Relaxed structures: Fm-3m PbSe(110) on Cmc21 Mg2PN3(100)

4 cells of PbSe(110) on 4 of Mg2PN3(100), with [1-1-2] along [01-1]; the film is strained by +1.7% and −2.8% in the plane and −0.2% along its normal. The learned potential PET-MAD placed the film on the substrate, for up to three pairs of terminations. DFT then relaxed up to 6 Å on each side of the interface, with the rest of the substrate held and the rest of the film rigid, and the same atoms of each slab alone.

The strained slab of Fm-3m PbSe(110) alone (44 Pb and 44 Se atoms), relaxed in r2SCAN+rVV10:
88
Lattice="4.6866 5.6369 0 -9.3732 11.2738 0 0 0 34.56" pbc="T T F"
Se -0.084 1.418 6.548
Se -1.256 5.646 6.548
Se -2.427 9.873 6.547
Se -3.599 14.101 6.548
Pb 1.503 6.345 6.602
Pb -5.527 9.163 6.602
Pb 0.332 10.573 6.602
Pb -6.698 13.391 6.603
Pb -0.724 3.527 8.476
Se 2.222 4.263 8.504
Se -4.808 7.081 8.504
Pb -1.895 7.754 8.476
Se 1.05 8.49 8.504
Se -5.98 11.308 8.504
Pb -3.067 11.982 8.476
Pb -4.239 16.21 8.476
Se -0.092 1.426 10.863
Se -1.264 5.654 10.863
Pb 1.612 6.359 10.88
Pb -5.418 9.177 10.88
Se -2.436 9.881 10.864
Pb 0.44 10.586 10.88
Pb -6.59 13.405 10.879
Se -3.607 14.109 10.863
Pb -0.696 3.543 12.942
Se 2.233 4.248 12.942
Se -4.797 7.066 12.942
Pb -1.868 7.771 12.942
Se 1.061 8.476 12.942
Se -5.969 11.294 12.942
Pb -3.04 11.999 12.942
Pb -4.211 16.227 12.942
Se -0.111 1.43 15.111
Se -1.282 5.657 15.111
Pb 1.647 6.362 15.111
Pb -5.383 9.18 15.111
Se -2.454 9.885 15.111
Pb 0.475 10.59 15.111
Pb -6.555 13.408 15.111
Se -3.625 14.113 15.111
Pb -0.696 3.543 17.279
Se 2.233 4.248 17.279
Se -4.797 7.066 17.279
Pb -1.868 7.771 17.279
Se 1.061 8.476 17.279
Se -5.969 11.294 17.279
Pb -3.04 11.999 17.279
Pb -4.211 16.227 17.279
Se -0.111 1.43 19.448
Se -1.282 5.657 19.448
Pb 1.647 6.362 19.448
Pb -5.383 9.18 19.448
Se -2.454 9.885 19.448
Pb 0.475 10.59 19.448
Pb -6.555 13.408 19.448
Se -3.625 14.113 19.448
Pb -0.696 3.543 21.617
Se 2.233 4.248 21.617
Se -4.797 7.066 21.617
Pb -1.868 7.771 21.617
Se 1.061 8.476 21.617
Se -5.969 11.294 21.617
Pb -3.04 11.999 21.617
Pb -4.211 16.227 21.617
Se -0.102 1.43 23.687
Se -1.273 5.658 23.687
Pb 1.639 6.363 23.683
Pb -5.391 9.182 23.683
Se -2.445 9.885 23.687
Pb 0.467 10.591 23.683
Pb -6.563 13.41 23.683
Se -3.617 14.113 23.687
Pb -0.698 3.541 26.101
Se 2.228 4.253 26.064
Se -4.802 7.072 26.064
Pb -1.87 7.769 26.101
Se 1.056 8.481 26.064
Se -5.974 11.299 26.064
Pb -3.041 11.996 26.101
Pb -4.213 16.224 26.101
Se -0.108 1.427 28.023
Se -1.279 5.655 28.023
Pb 1.625 6.366 27.974
Pb -5.405 9.184 27.974
Se -2.451 9.883 28.023
Pb 0.453 10.593 27.974
Pb -6.577 13.412 27.974
Se -3.623 14.11 28.023
